Relaxed structures: SrPbF6

Shear strain was applied to SrPbF6 between [1-100] and [11-20]. The strain is the decrease of the right angle between them, in hundredths of a radian. Only the atoms relaxed in the strained cells.

SrPbF6 (R-3), relaxed in r2SCAN (doubtful: two programs disagree under PBEsol):
{"group": "R-3", "cell": {"a": 6.021, "c": 15.64}, "sites": [["F", "18f", 0.0276, 0.6057, 0.2435], ["Pb", "3b", 0, 0, 0.5], ["Sr", "3a", 0, 0, 0]]}

SrPbF6 (R-3), +2.25% shear strain between [1-100] and [11-20], relaxed in r2SCAN (doubtful: two programs disagree under PBEsol):
{"group": "P-1", "cell": {"a": 6.112, "b": 6.173, "c": 6.267, "alpha": 60.92, "beta": 61.03, "gamma": 60.97}, "sites": [["F", "2i", 0.1951, 0.3428, 0.7201], ["F", "2i", 0.2868, 0.7944, 0.2547], ["F", "2i", 0.3279, 0.7339, 0.7273], ["Pb", "1h", 0.5, 0.5, 0.5], ["Sr", "1a", 0, 0, 0]]}

SrPbF6 (R-3), +2.25% shear strain between [1-100] and [11-20], relaxed in PBEsol (doubtful: two programs disagree under PBEsol):
{"group": "P-1", "cell": {"a": 6.137, "b": 6.198, "c": 6.261, "alpha": 60.75, "beta": 60.86, "gamma": 60.97}, "sites": [["F", "2i", 0.2026, 0.3322, 0.7211], ["F", "2i", 0.2856, 0.7868, 0.2525], ["F", "2i", 0.3165, 0.7359, 0.7282], ["Pb", "1h", 0.5, 0.5, 0.5], ["Sr", "1a", 0, 0, 0]]}

SrPbF6 (R-3), +4.5% shear strain between [1-100] and [11-20], relaxed in r2SCAN (doubtful: two programs disagree under PBEsol):
{"group": "P-1", "cell": {"a": 6.053, "b": 6.174, "c": 6.248, "alpha": 61.23, "beta": 61.46, "gamma": 61.95}, "sites": [["F", "2i", 0.1902, 0.3456, 0.7074], ["F", "2i", 0.304, 0.789, 0.2398], ["F", "2i", 0.3154, 0.7385, 0.7232], ["Pb", "1h", 0.5, 0.5, 0.5], ["Sr", "1a", 0, 0, 0]]}

SrPbF6 (R-3), +4.5% shear strain between [1-100] and [11-20], relaxed in PBEsol (doubtful: two programs disagree under PBEsol):
{"group": "P-1", "cell": {"a": 6.077, "b": 6.199, "c": 6.241, "alpha": 61.07, "beta": 61.3, "gamma": 61.95}, "sites": [["F", "2i", 0.199, 0.3337, 0.7043], ["F", "2i", 0.2996, 0.7398, 0.7245], ["F", "2i", 0.3057, 0.781, 0.2347], ["Pb", "1h", 0.5, 0.5, 0.5], ["Sr", "1a", 0, 0, 0]]}

SrPbF6 (R-3), +6.75% shear strain between [1-100] and [11-20], relaxed in r2SCAN (doubtful: two programs disagree under PBEsol):
{"group": "P-1", "cell": {"a": 5.993, "b": 6.176, "c": 6.229, "alpha": 61.55, "beta": 61.89, "gamma": 62.93}, "sites": [["F", "2i", 0.2366, 0.2957, 0.6479], ["F", "2i", 0.2429, 0.7079, 0.7513], ["F", "2i", 0.3234, 0.7764, 0.2219], ["Pb", "1h", 0.5, 0.5, 0.5], ["Sr", "1a", 0, 0, 0]]}

SrPbF6 (R-3), +6.75% shear strain between [1-100] and [11-20], relaxed in PBEsol (doubtful: two programs disagree under PBEsol):
{"group": "P-1", "cell": {"a": 6.017, "b": 6.201, "c": 6.222, "alpha": 61.38, "beta": 61.73, "gamma": 62.93}, "sites": [["F", "2i", 0.2325, 0.2974, 0.6588], ["F", "2i", 0.2491, 0.7134, 0.7485], ["F", "2i", 0.3189, 0.7742, 0.2231], ["Pb", "1h", 0.5, 0.5, 0.5], ["Sr", "1a", 0, 0, 0]]}
